Relaxed structures from a DFT study of these cases:
- a 2-atom Ta cluster on bare β-Mo2N(001)
- a single Ta adatom on bare β-Mo2N(001)
- a 3-atom Ta cluster on bare β-Mo2N(001)
- a 4-atom Ta cluster on bare β-Mo2N(001)
- a 5-atom Ta cluster on bare β-Mo2N(001)
- a 6-atom Ta cluster on bare β-Mo2N(001)

They can include metastable forms and reference structures, such as a clean host or a free molecule. Learned potentials proposed many of the starting structures, and made any amorphous part.

A slab (Mo64N32Ta), relaxed in PBEsol with the first 48 atoms held:
97
Lattice="12.0144 0 0 0 12.0144 0 0 0 24.9" pbc="T T F"
Mo 3.004 0 2
Mo 9.011 0 2
Mo 0 3.004 2
Mo 6.007 3.004 2
Mo 3.004 6.007 2
Mo 9.011 6.007 2
Mo 0 9.011 2
Mo 6.007 9.011 2
N 4.505 1.502 2.11
N 10.513 1.502 2.11
N 1.502 4.505 2.11
N 7.509 4.505 2.11
N 4.505 7.509 2.11
N 10.513 7.509 2.11
N 1.502 10.513 2.11
N 7.509 10.513 2.11
Mo 0 0 2.221
Mo 6.007 0 2.221
Mo 3.004 3.004 2.221
Mo 9.011 3.004 2.221
Mo 0 6.007 2.221
Mo 6.007 6.007 2.221
Mo 3.004 9.011 2.221
Mo 9.011 9.011 2.221
Mo 1.502 1.502 3.975
Mo 7.509 1.502 3.975
Mo 4.505 4.505 3.975
Mo 10.513 4.505 3.975
Mo 1.502 7.509 3.975
Mo 7.509 7.509 3.975
Mo 4.505 10.513 3.975
Mo 10.513 10.513 3.975
N 3.004 0 4.085
N 9.011 0 4.085
N 0 3.004 4.085
N 6.007 3.004 4.085
N 3.004 6.007 4.085
N 9.011 6.007 4.085
N 0 9.011 4.085
N 6.007 9.011 4.085
Mo 4.505 1.502 4.196
Mo 10.513 1.502 4.196
Mo 1.502 4.505 4.196
Mo 7.509 4.505 4.196
Mo 4.505 7.509 4.196
Mo 10.513 7.509 4.196
Mo 1.502 10.513 4.196
Mo 7.509 10.513 4.196
N 1.506 1.498 6.05
N 4.501 10.517 6.05
N 7.506 1.501 6.056
N 4.505 4.502 6.056
N 10.503 4.516 6.058
N 1.502 7.512 6.056
N 7.519 7.499 6.058
N 10.516 10.513 6.056
Mo 0.004 0.019 6.153
Mo 2.985 3 6.153
Mo 8.999 3.011 6.158
Mo 6.014 5.996 6.158
Mo 12.007 6.019 6.158
Mo 3.022 9.014 6.153
Mo 9.022 9.004 6.158
Mo 6.003 11.996 6.153
Mo 3.004 0 6.292
Mo 9.011 0 6.26
Mo 6.035 3.031 6.254
Mo 11.995 3.023 6.259
Mo 3.004 6.007 6.26
Mo 9.011 6.007 6.274
Mo 6.026 8.992 6.259
Mo 11.987 8.983 6.253
Mo 10.486 1.507 7.947
Mo 1.497 4.532 7.947
Mo 7.5 4.496 7.942
Mo 4.51 7.483 7.947
Mo 10.522 7.518 7.942
Mo 7.536 10.508 7.947
Mo 4.503 1.5 8.033
Mo 7.545 1.518 8.028
Mo 4.522 4.541 8.028
Mo 10.534 4.484 8.028
Mo 1.486 7.473 8.028
Mo 7.487 7.531 8.028
Mo 1.504 10.514 8.033
Mo 10.477 10.497 8.028
Mo 1.504 1.498 8.071
Mo 4.503 10.516 8.071
N 11.915 0.01 8.264
N 9.011 3.029 8.328
N 2.994 3.103 8.264
N 6.033 6.008 8.328
N 11.989 6.007 8.328
N 3.014 8.912 8.263
N 9.011 8.985 8.328
N 6.106 12.004 8.264
Ta 3.003 0 9.492

A slab (Mo64N32Ta, net moment 0.3 μB), relaxed in r2SCAN+rVV10 with the first 48 atoms held:
97
Lattice="12.0144 0 0 0 12.0144 0 0 0 24.9" pbc="T T F"
Mo 3.004 0 2
Mo 9.011 0 2
Mo 0 3.004 2
Mo 6.007 3.004 2
Mo 3.004 6.007 2
Mo 9.011 6.007 2
Mo 0 9.011 2
Mo 6.007 9.011 2
N 4.505 1.502 2.11
N 10.513 1.502 2.11
N 1.502 4.505 2.11
N 7.509 4.505 2.11
N 4.505 7.509 2.11
N 10.513 7.509 2.11
N 1.502 10.513 2.11
N 7.509 10.513 2.11
Mo 0 0 2.221
Mo 6.007 0 2.221
Mo 3.004 3.004 2.221
Mo 9.011 3.004 2.221
Mo 0 6.007 2.221
Mo 6.007 6.007 2.221
Mo 3.004 9.011 2.221
Mo 9.011 9.011 2.221
Mo 1.502 1.502 3.975
Mo 7.509 1.502 3.975
Mo 4.505 4.505 3.975
Mo 10.513 4.505 3.975
Mo 1.502 7.509 3.975
Mo 7.509 7.509 3.975
Mo 4.505 10.513 3.975
Mo 10.513 10.513 3.975
N 3.004 0 4.085
N 9.011 0 4.085
N 0 3.004 4.085
N 6.007 3.004 4.085
N 3.004 6.007 4.085
N 9.011 6.007 4.085
N 0 9.011 4.085
N 6.007 9.011 4.085
Mo 4.505 1.502 4.196
Mo 10.513 1.502 4.196
Mo 1.502 4.505 4.196
Mo 7.509 4.505 4.196
Mo 4.505 7.509 4.196
Mo 10.513 7.509 4.196
Mo 1.502 10.513 4.196
Mo 7.509 10.513 4.196
N 1.505 1.496 6.064
N 7.501 1.498 6.07
N 4.501 4.498 6.07
N 10.501 4.514 6.074
N 1.503 7.513 6.069
N 7.518 7.497 6.074
N 4.499 10.516 6.064
N 10.516 10.514 6.069
Mo 0.006 0.02 6.164
Mo 2.982 2.996 6.163
Mo 8.997 3.009 6.179
Mo 6.012 5.993 6.179
Mo 12.011 6.019 6.179
Mo 3.024 9.017 6.163
Mo 9.023 9.007 6.179
Mo 6 11.993 6.164
Mo 9.009 -0.001 6.291
Mo 6.043 3.039 6.282
Mo 11.991 3.025 6.29
Mo 3.003 6.005 6.291
Mo 9.01 6.006 6.31
Mo 6.028 8.987 6.29
Mo 11.977 8.974 6.282
Mo 3.002 12.013 6.326
Mo 10.487 1.503 7.971
Mo 1.5 4.528 7.972
Mo 7.5 4.496 7.967
Mo 4.506 7.484 7.971
Mo 10.521 7.517 7.965
Mo 7.532 10.511 7.972
Mo 1.514 1.487 8.105
Mo 4.497 1.493 8.064
Mo 7.547 1.523 8.058
Mo 4.527 4.544 8.058
Mo 10.541 4.475 8.059
Mo 1.479 7.47 8.057
Mo 7.479 7.538 8.059
Mo 1.51 10.52 8.065
Mo 4.492 10.526 8.105
Mo 10.474 10.49 8.057
N 11.913 0.008 8.287
N 2.995 3.103 8.288
N 3.011 8.91 8.286
N 6.106 12.006 8.288
N 9.013 3.033 8.375
N 6.036 6.009 8.376
N 11.985 6.004 8.376
N 9.008 8.981 8.375
Ta 3.001 12.012 9.576

A slab (Mo64N32Ta), relaxed in RPBE with the first 48 atoms held:
97
Lattice="12.0144 0 0 0 12.0144 0 0 0 24.9" pbc="T T F"
Mo 3.004 0 2
Mo 9.011 0 2
Mo 0 3.004 2
Mo 6.007 3.004 2
Mo 3.004 6.007 2
Mo 9.011 6.007 2
Mo 0 9.011 2
Mo 6.007 9.011 2
N 4.505 1.502 2.11
N 10.513 1.502 2.11
N 1.502 4.505 2.11
N 7.509 4.505 2.11
N 4.505 7.509 2.11
N 10.513 7.509 2.11
N 1.502 10.513 2.11
N 7.509 10.513 2.11
Mo 0 0 2.221
Mo 6.007 0 2.221
Mo 3.004 3.004 2.221
Mo 9.011 3.004 2.221
Mo 0 6.007 2.221
Mo 6.007 6.007 2.221
Mo 3.004 9.011 2.221
Mo 9.011 9.011 2.221
Mo 1.502 1.502 3.975
Mo 7.509 1.502 3.975
Mo 4.505 4.505 3.975
Mo 10.513 4.505 3.975
Mo 1.502 7.509 3.975
Mo 7.509 7.509 3.975
Mo 4.505 10.513 3.975
Mo 10.513 10.513 3.975
N 3.004 0 4.085
N 9.011 0 4.085
N 0 3.004 4.085
N 6.007 3.004 4.085
N 3.004 6.007 4.085
N 9.011 6.007 4.085
N 0 9.011 4.085
N 6.007 9.011 4.085
Mo 4.505 1.502 4.196
Mo 10.513 1.502 4.196
Mo 1.502 4.505 4.196
Mo 7.509 4.505 4.196
Mo 4.505 7.509 4.196
Mo 10.513 7.509 4.196
Mo 1.502 10.513 4.196
Mo 7.509 10.513 4.196
N 1.509 1.495 6.119
N 7.504 1.499 6.123
N 4.503 4.501 6.123
N 10.504 4.514 6.125
N 1.505 7.514 6.123
N 7.518 7.5 6.124
N 4.498 10.52 6.119
N 10.518 10.516 6.123
Mo 8.999 3.008 6.245
Mo 6.011 5.995 6.245
Mo 12.01 6.019 6.245
Mo 9.023 9.007 6.245
Mo 0.011 0.018 6.253
Mo 9.011 0 6.343
Mo 2.986 2.993 6.253
Mo 6.029 3.026 6.335
Mo 11.993 3.025 6.344
Mo 3.004 6.007 6.343
Mo 3.022 9.021 6.253
Mo 6.029 8.989 6.344
Mo 11.992 8.989 6.335
Mo 5.997 11.997 6.253
Mo 3.004 0 6.383
Mo 9.011 6.007 6.36
Mo 7.543 1.521 8.133
Mo 10.487 1.509 8.069
Mo 1.494 4.531 8.069
Mo 4.524 4.54 8.133
Mo 7.498 4.494 8.061
Mo 10.534 4.484 8.133
Mo 1.483 7.474 8.133
Mo 4.513 7.483 8.069
Mo 7.487 7.531 8.133
Mo 10.524 7.52 8.06
Mo 7.535 10.505 8.069
Mo 10.478 10.494 8.133
Mo 1.512 1.491 8.19
Mo 4.497 1.494 8.172
Mo 1.51 10.521 8.172
Mo 4.495 10.524 8.19
N 11.911 0.01 8.418
N 2.994 3.107 8.418
N 3.014 8.908 8.418
N 6.111 12.004 8.418
N 9.01 3.032 8.485
N 6.036 6.007 8.485
N 11.986 6.008 8.485
N 9.011 8.982 8.485
Ta 3.003 0 9.714

A slab (Mo64N32Ta2), relaxed in PBEsol with the first 48 atoms held:
98
Lattice="12.0144 0 0 0 12.0144 0 0 0 24.9" pbc="T T F"
Mo 3.004 0 2
Mo 9.011 0 2
Mo 0 3.004 2
Mo 6.007 3.004 2
Mo 3.004 6.007 2
Mo 9.011 6.007 2
Mo 0 9.011 2
Mo 6.007 9.011 2
N 4.505 1.502 2.11
N 10.513 1.502 2.11
N 1.502 4.505 2.11
N 7.509 4.505 2.11
N 4.505 7.509 2.11
N 10.513 7.509 2.11
N 1.502 10.513 2.11
N 7.509 10.513 2.11
Mo 0 0 2.221
Mo 6.007 0 2.221
Mo 3.004 3.004 2.221
Mo 9.011 3.004 2.221
Mo 0 6.007 2.221
Mo 6.007 6.007 2.221
Mo 3.004 9.011 2.221
Mo 9.011 9.011 2.221
Mo 1.502 1.502 3.975
Mo 7.509 1.502 3.975
Mo 4.505 4.505 3.975
Mo 10.513 4.505 3.975
Mo 1.502 7.509 3.975
Mo 7.509 7.509 3.975
Mo 4.505 10.513 3.975
Mo 10.513 10.513 3.975
N 3.004 0 4.085
N 9.011 0 4.085
N 0 3.004 4.085
N 6.007 3.004 4.085
N 3.004 6.007 4.085
N 9.011 6.007 4.085
N 0 9.011 4.085
N 6.007 9.011 4.085
Mo 4.505 1.502 4.196
Mo 10.513 1.502 4.196
Mo 1.502 4.505 4.196
Mo 7.509 4.505 4.196
Mo 4.505 7.509 4.196
Mo 10.513 7.509 4.196
Mo 1.502 10.513 4.196
Mo 7.509 10.513 4.196
N 7.511 1.499 6.043
N 4.5 10.522 6.043
N 10.516 10.514 6.046
Mo 0.012 0.019 6.14
N 1.505 1.507 6.063
N 4.483 4.491 6.073
N 10.494 4.52 6.052
Mo 11.972 6.052 6.149
N 1.5 7.517 6.051
N 7.506 7.497 6.051
Mo 9.021 9.002 6.141
Mo 6.071 11.935 6.076
Mo 2.987 2.989 6.159
Mo 8.999 3.011 6.157
Mo 5.997 5.987 6.163
Mo 3.038 9.008 6.153
Mo 11.984 8.995 6.245
Mo 9.02 12.013 6.247
Mo 6.037 3.044 6.254
Mo 11.989 3.035 6.251
Mo 3.018 6.03 6.26
Mo 8.997 6.009 6.269
Mo 6.017 8.979 6.256
Mo 2.985 12.013 6.293
Mo 10.512 1.518 7.943
Mo 1.391 4.636 7.943
Mo 10.494 7.542 7.947
Mo 7.553 10.485 7.942
Mo 4.692 1.376 8.048
Mo 7.569 1.511 8.014
Mo 7.486 4.49 7.952
Mo 10.52 4.496 8.021
Mo 1.484 7.506 8.021
Mo 4.494 7.478 7.964
Mo 7.482 7.518 8.023
Mo 1.494 10.522 8.026
Mo 10.478 10.51 8.018
Mo 1.447 1.505 8.116
Mo 4.583 4.53 8.086
Mo 4.496 10.492 8.059
N 2.78 3.234 8.228
N 6.147 11.93 8.233
N 9.012 3.028 8.312
N 6.038 6.022 8.346
N 11.922 6.091 8.34
N 3.01 8.932 8.274
N 9.006 8.99 8.319
N 11.907 12.006 8.266
Ta 2.891 12.003 9.588
Ta 3.623 2.567 9.881

A slab (Mo64N32Ta2), relaxed in PBEsol with the first 48 atoms held:
98
Lattice="12.0144 0 0 0 12.0144 0 0 0 24.9" pbc="T T F"
Mo 3.004 0 2
Mo 9.011 0 2
Mo 0 3.004 2
Mo 6.007 3.004 2
Mo 3.004 6.007 2
Mo 9.011 6.007 2
Mo 0 9.011 2
Mo 6.007 9.011 2
N 4.505 1.502 2.11
N 10.513 1.502 2.11
N 1.502 4.505 2.11
N 7.509 4.505 2.11
N 4.505 7.509 2.11
N 10.513 7.509 2.11
N 1.502 10.513 2.11
N 7.509 10.513 2.11
Mo 0 0 2.221
Mo 6.007 0 2.221
Mo 3.004 3.004 2.221
Mo 9.011 3.004 2.221
Mo 0 6.007 2.221
Mo 6.007 6.007 2.221
Mo 3.004 9.011 2.221
Mo 9.011 9.011 2.221
Mo 1.502 1.502 3.975
Mo 7.509 1.502 3.975
Mo 4.505 4.505 3.975
Mo 10.513 4.505 3.975
Mo 1.502 7.509 3.975
Mo 7.509 7.509 3.975
Mo 4.505 10.513 3.975
Mo 10.513 10.513 3.975
N 3.004 0 4.085
N 9.011 0 4.085
N 0 3.004 4.085
N 6.007 3.004 4.085
N 3.004 6.007 4.085
N 9.011 6.007 4.085
N 0 9.011 4.085
N 6.007 9.011 4.085
Mo 4.505 1.502 4.196
Mo 10.513 1.502 4.196
Mo 1.502 4.505 4.196
Mo 7.509 4.505 4.196
Mo 4.505 7.509 4.196
Mo 10.513 7.509 4.196
Mo 1.502 10.513 4.196
Mo 7.509 10.513 4.196
N 1.508 1.497 6.047
N 4.502 4.51 6.045
N 1.503 7.511 6.047
N 7.495 1.48 6.074
Mo 2.927 3.065 6.068
N 10.499 4.504 6.054
Mo 12.007 6.016 6.139
N 7.523 7.49 6.055
Mo 3.022 9.021 6.134
Mo 9.053 8.971 6.15
N 4.511 10.515 6.064
N 10.52 10.51 6.053
Mo 0 0.031 6.154
Mo 8.991 2.992 6.162
Mo 6.013 5.998 6.158
Mo 11.998 8.981 6.245
Mo 5.99 11.999 6.154
Mo 9.032 0.012 6.262
Mo 6.042 3.029 6.257
Mo 11.98 3.014 6.261
Mo 3.004 6.018 6.25
Mo 9.011 5.993 6.271
Mo 6.039 8.985 6.254
Mo 3.003 12 6.296
Mo 1.475 4.546 7.938
Mo 7.495 4.483 7.949
Mo 4.52 7.509 7.942
Mo 10.544 7.491 7.944
Mo 7.641 10.404 7.943
Mo 10.48 1.491 7.962
Mo 4.378 1.683 8.046
Mo 10.523 4.479 8.025
Mo 4.519 4.566 8.016
Mo 1.495 7.475 8.018
Mo 7.497 7.518 8.023
Mo 1.516 10.503 8.025
Mo 10.509 10.5 8.022
Mo 1.471 1.491 8.06
Mo 7.531 1.587 8.088
Mo 4.508 10.467 8.118
N 2.921 3.141 8.227
N 6.237 11.795 8.224
N 11.935 0.006 8.281
N 9.027 3.036 8.35
N 6.031 6.01 8.319
N 11.996 6.001 8.322
N 2.997 8.905 8.262
N 9.096 8.919 8.344
Ta 2.987 11.897 9.589
Ta 5.574 0.624 9.88

A slab (Mo64N32Ta2), relaxed in PBEsol with the first 48 atoms held:
98
Lattice="12.0144 0 0 0 12.0144 0 0 0 24.9" pbc="T T F"
Mo 3.004 0 2
Mo 9.011 0 2
Mo 0 3.004 2
Mo 6.007 3.004 2
Mo 3.004 6.007 2
Mo 9.011 6.007 2
Mo 0 9.011 2
Mo 6.007 9.011 2
N 4.505 1.502 2.11
N 10.513 1.502 2.11
N 1.502 4.505 2.11
N 7.509 4.505 2.11
N 4.505 7.509 2.11
N 10.513 7.509 2.11
N 1.502 10.513 2.11
N 7.509 10.513 2.11
Mo 0 0 2.221
Mo 6.007 0 2.221
Mo 3.004 3.004 2.221
Mo 9.011 3.004 2.221
Mo 0 6.007 2.221
Mo 6.007 6.007 2.221
Mo 3.004 9.011 2.221
Mo 9.011 9.011 2.221
Mo 1.502 1.502 3.975
Mo 7.509 1.502 3.975
Mo 4.505 4.505 3.975
Mo 10.513 4.505 3.975
Mo 1.502 7.509 3.975
Mo 7.509 7.509 3.975
Mo 4.505 10.513 3.975
Mo 10.513 10.513 3.975
N 3.004 0 4.085
N 9.011 0 4.085
N 0 3.004 4.085
N 6.007 3.004 4.085
N 3.004 6.007 4.085
N 9.011 6.007 4.085
N 0 9.011 4.085
N 6.007 9.011 4.085
Mo 4.505 1.502 4.196
Mo 10.513 1.502 4.196
Mo 1.502 4.505 4.196
Mo 7.509 4.505 4.196
Mo 4.505 7.509 4.196
Mo 10.513 7.509 4.196
Mo 1.502 10.513 4.196
Mo 7.509 10.513 4.196
N 1.503 1.494 6.044
N 7.5 7.51 6.044
N 10.488 10.519 6.043
N 7.506 1.493 6.053
Mo 3.087 2.95 6.142
N 4.511 4.511 6.074
N 10.502 4.512 6.11
N 1.492 7.519 6.064
Mo 3.008 9.023 6.12
Mo 8.95 9.045 6.107
N 4.513 10.515 6.052
Mo 12 12.004 6.149
Mo 11.915 2.892 6.204
Mo 9.007 3.006 6.168
Mo 6.007 5.99 6.159
Mo 11.992 6.063 6.179
Mo 0.018 9.067 6.235
Mo 6.021 12 6.151
Mo 9.012 0.003 6.271
Mo 6.037 3.011 6.272
Mo 8.981 5.948 6.281
Mo 3.059 6.086 6.269
Mo 6.009 9.014 6.273
Mo 2.996 12.006 6.255
Mo 1.395 4.435 7.709
Mo 4.536 1.471 7.945
Mo 10.475 7.517 7.915
Mo 1.507 10.546 7.943
Mo 7.508 10.509 7.942
Mo 1.544 1.465 8.009
Mo 7.514 1.525 8.028
Mo 10.517 1.484 7.951
Mo 7.52 4.493 7.979
Mo 4.442 7.428 8.044
Mo 7.511 7.534 8.018
Mo 10.522 10.495 8.014
Mo 4.544 10.558 8.027
Mo 4.409 4.535 8.084
Mo 10.615 4.473 8.14
Mo 1.571 7.619 8.126
N 3.054 9.108 8.243
N 6.057 0.005 8.327
N 3.05 2.887 8.298
N 9.049 3.007 8.318
N 6.048 5.988 8.272
N 8.982 9.044 8.281
N 12.006 12.011 8.309
N 0.268 4.752 9.449
Ta 2.339 5.698 9.619
Ta 11.829 6.602 9.82

A slab (Mo64N32Ta2, net moment 0.6 μB), relaxed in r2SCAN+rVV10 with the first 48 atoms held:
98
Lattice="12.0144 0 0 0 12.0144 0 0 0 24.9" pbc="T T F"
Mo 3.004 0 2
Mo 9.011 0 2
Mo 0 3.004 2
Mo 6.007 3.004 2
Mo 3.004 6.007 2
Mo 9.011 6.007 2
Mo 0 9.011 2
Mo 6.007 9.011 2
N 4.505 1.502 2.11
N 10.513 1.502 2.11
N 1.502 4.505 2.11
N 7.509 4.505 2.11
N 4.505 7.509 2.11
N 10.513 7.509 2.11
N 1.502 10.513 2.11
N 7.509 10.513 2.11
Mo 0 0 2.221
Mo 6.007 0 2.221
Mo 3.004 3.004 2.221
Mo 9.011 3.004 2.221
Mo 0 6.007 2.221
Mo 6.007 6.007 2.221
Mo 3.004 9.011 2.221
Mo 9.011 9.011 2.221
Mo 1.502 1.502 3.975
Mo 7.509 1.502 3.975
Mo 4.505 4.505 3.975
Mo 10.513 4.505 3.975
Mo 1.502 7.509 3.975
Mo 7.509 7.509 3.975
Mo 4.505 10.513 3.975
Mo 10.513 10.513 3.975
N 3.004 0 4.085
N 9.011 0 4.085
N 0 3.004 4.085
N 6.007 3.004 4.085
N 3.004 6.007 4.085
N 9.011 6.007 4.085
N 0 9.011 4.085
N 6.007 9.011 4.085
Mo 4.505 1.502 4.196
Mo 10.513 1.502 4.196
Mo 1.502 4.505 4.196
Mo 7.509 4.505 4.196
Mo 4.505 7.509 4.196
Mo 10.513 7.509 4.196
Mo 1.502 10.513 4.196
Mo 7.509 10.513 4.196
N 1.508 1.497 6.062
N 7.492 1.475 6.091
Mo 2.927 3.063 6.057
N 4.498 4.503 6.059
N 10.497 4.505 6.069
N 1.502 7.511 6.057
N 7.518 7.486 6.071
Mo 3.024 9.021 6.128
N 4.512 10.512 6.073
N 10.519 10.51 6.07
Mo 0.003 0.037 6.174
Mo 8.988 2.995 6.178
Mo 6.009 5.992 6.182
Mo 12.011 6.021 6.16
Mo 9.052 8.972 6.169
Mo 5.983 11.998 6.166
Mo 9.03 0.012 6.295
Mo 6.05 3.038 6.288
Mo 11.976 3.017 6.289
Mo 3.003 6.015 6.28
Mo 9.012 5.996 6.305
Mo 6.037 8.981 6.287
Mo 11.987 8.973 6.273
Mo 2.997 11.994 6.326
Mo 10.479 1.483 7.983
Mo 1.478 4.537 7.955
Mo 7.494 4.481 7.97
Mo 4.532 4.579 8.047
Mo 1.486 7.465 8.044
Mo 4.515 7.513 7.962
Mo 10.543 7.492 7.964
Mo 7.641 10.408 7.965
Mo 1.46 1.473 8.094
Mo 7.532 1.609 8.123
Mo 4.38 1.67 8.088
Mo 10.529 4.471 8.054
Mo 7.491 7.533 8.052
Mo 1.527 10.503 8.059
Mo 10.503 10.501 8.053
N 2.926 3.134 8.221
Mo 4.494 10.51 8.157
N 2.998 8.91 8.262
N 6.235 11.806 8.259
N 11.931 12.012 8.326
N 9.035 3.041 8.398
N 6.041 6.019 8.369
N 11.992 5.996 8.371
N 9.097 8.92 8.397
Ta 2.969 11.892 9.66
Ta 5.587 0.649 9.923

A slab (Mo64N32Ta2), relaxed in RPBE with the first 48 atoms held:
98
Lattice="12.0144 0 0 0 12.0144 0 0 0 24.9" pbc="T T F"
Mo 3.004 0 2
Mo 9.011 0 2
Mo 0 3.004 2
Mo 6.007 3.004 2
Mo 3.004 6.007 2
Mo 9.011 6.007 2
Mo 0 9.011 2
Mo 6.007 9.011 2
N 4.505 1.502 2.11
N 10.513 1.502 2.11
N 1.502 4.505 2.11
N 7.509 4.505 2.11
N 4.505 7.509 2.11
N 10.513 7.509 2.11
N 1.502 10.513 2.11
N 7.509 10.513 2.11
Mo 0 0 2.221
Mo 6.007 0 2.221
Mo 3.004 3.004 2.221
Mo 9.011 3.004 2.221
Mo 0 6.007 2.221
Mo 6.007 6.007 2.221
Mo 3.004 9.011 2.221
Mo 9.011 9.011 2.221
Mo 1.502 1.502 3.975
Mo 7.509 1.502 3.975
Mo 4.505 4.505 3.975
Mo 10.513 4.505 3.975
Mo 1.502 7.509 3.975
Mo 7.509 7.509 3.975
Mo 4.505 10.513 3.975
Mo 10.513 10.513 3.975
N 3.004 0 4.085
N 9.011 0 4.085
N 0 3.004 4.085
N 6.007 3.004 4.085
N 3.004 6.007 4.085
N 9.011 6.007 4.085
N 0 9.011 4.085
N 6.007 9.011 4.085
Mo 4.505 1.502 4.196
Mo 10.513 1.502 4.196
Mo 1.502 4.505 4.196
Mo 7.509 4.505 4.196
Mo 4.505 7.509 4.196
Mo 10.513 7.509 4.196
Mo 1.502 10.513 4.196
Mo 7.509 10.513 4.196
N 1.504 1.499 6.11
N 7.491 1.48 6.146
N 4.502 4.509 6.109
N 10.497 4.503 6.121
N 1.504 7.513 6.112
N 7.52 7.494 6.122
N 4.512 10.517 6.127
N 10.519 10.514 6.122
Mo 0.004 0.033 6.249
Mo 2.931 3.055 6.156
Mo 6.009 5.998 6.245
Mo 12.009 6.015 6.225
Mo 3.024 9.027 6.228
Mo 9.043 8.982 6.239
Mo 5.981 12.008 6.246
Mo 6.039 3.027 6.339
Mo 8.985 2.993 6.252
Mo 11.98 3.014 6.344
Mo 3.004 6.018 6.331
Mo 6.029 8.983 6.345
Mo 11.998 8.985 6.324
Mo 9.03 0.01 6.351
Mo 9.01 5.995 6.354
Mo 3.002 11.999 6.365
Mo 10.486 1.491 8.08
Mo 1.478 4.538 8.052
Mo 7.494 4.485 8.065
Mo 10.528 4.483 8.128
Mo 4.518 4.555 8.117
Mo 1.489 7.474 8.119
Mo 4.524 7.515 8.06
Mo 7.5 7.522 8.127
Mo 10.544 7.499 8.057
Mo 7.629 10.414 8.065
Mo 10.506 10.494 8.129
Mo 1.511 1.479 8.175
Mo 4.39 1.639 8.193
Mo 7.537 1.592 8.199
Mo 1.531 10.525 8.162
Mo 4.472 10.509 8.242
N 11.937 0.007 8.431
N 2.932 3.128 8.378
N 2.995 8.905 8.409
N 6.217 11.819 8.383
N 9.034 3.045 8.511
N 6.032 6.008 8.47
N 11.995 6.003 8.483
N 9.089 8.925 8.515
Ta 2.951 11.871 9.874
Ta 5.551 0.611 10.088

A slab (Mo64N32Ta3), relaxed in PBEsol with the first 48 atoms held:
99
Lattice="12.0144 0 0 0 12.0144 0 0 0 24.9" pbc="T T F"
Mo 3.004 0 2
Mo 9.011 0 2
Mo 0 3.004 2
Mo 6.007 3.004 2
Mo 3.004 6.007 2
Mo 9.011 6.007 2
Mo 0 9.011 2
Mo 6.007 9.011 2
N 4.505 1.502 2.11
N 10.513 1.502 2.11
N 1.502 4.505 2.11
N 7.509 4.505 2.11
N 4.505 7.509 2.11
N 10.513 7.509 2.11
N 1.502 10.513 2.11
N 7.509 10.513 2.11
Mo 0 0 2.221
Mo 6.007 0 2.221
Mo 3.004 3.004 2.221
Mo 9.011 3.004 2.221
Mo 0 6.007 2.221
Mo 6.007 6.007 2.221
Mo 3.004 9.011 2.221
Mo 9.011 9.011 2.221
Mo 1.502 1.502 3.975
Mo 7.509 1.502 3.975
Mo 4.505 4.505 3.975
Mo 10.513 4.505 3.975
Mo 1.502 7.509 3.975
Mo 7.509 7.509 3.975
Mo 4.505 10.513 3.975
Mo 10.513 10.513 3.975
N 3.004 0 4.085
N 9.011 0 4.085
N 0 3.004 4.085
N 6.007 3.004 4.085
N 3.004 6.007 4.085
N 9.011 6.007 4.085
N 0 9.011 4.085
N 6.007 9.011 4.085
Mo 4.505 1.502 4.196
Mo 10.513 1.502 4.196
Mo 1.502 4.505 4.196
Mo 7.509 4.505 4.196
Mo 4.505 7.509 4.196
Mo 10.513 7.509 4.196
Mo 1.502 10.513 4.196
Mo 7.509 10.513 4.196
N 10.51 4.5 6.047
N 1.507 7.511 6.047
Mo 8.975 9.047 5.967
Mo 5.965 0.042 6.146
N 1.507 1.497 6.05
N 7.503 1.514 6.051
Mo 3.023 2.984 6.145
N 4.51 4.5 6.05
Mo 0.079 5.928 6.051
N 7.499 7.509 6.069
N 4.494 10.518 6.051
N 10.513 10.523 6.069
Mo 9.028 3.013 6.177
Mo 8.921 5.92 6.226
Mo 6.011 6.009 6.163
Mo 2.995 8.993 6.177
Mo 0.087 9.1 6.226
Mo 12.012 12.011 6.162
Mo 3.013 0.009 6.269
Mo 9.036 0.03 6.257
Mo 5.998 2.994 6.269
Mo 12.007 2.977 6.263
Mo 3.03 6.015 6.262
Mo 5.977 8.985 6.256
Mo 1.536 4.471 7.94
Mo 10.575 7.447 7.899
Mo 1.497 1.522 8.024
Mo 4.491 1.516 7.953
Mo 7.502 1.474 8.018
Mo 10.51 1.497 7.976
Mo 4.486 4.511 8.024
Mo 7.571 4.552 8.038
Mo 4.511 7.512 7.976
N 8.887 9.135 7.971
Mo 1.455 10.451 8.038
Mo 4.532 10.52 8.018
Mo 7.43 10.592 7.956
Mo 10.459 4.508 8.069
N 0.097 5.91 8.126
Mo 7.518 7.385 8.126
Mo 1.5 7.564 8.069
Mo 10.636 10.503 8.126
N 0.037 0.051 8.311
N 5.942 0.065 8.335
N 9.001 2.946 8.313
N 3.022 2.985 8.323
N 5.956 5.97 8.312
N 3.062 9.021 8.312
Ta 9.446 6.439 9.851
Ta 11.584 8.577 9.851
Ta 8.987 9.033 9.933
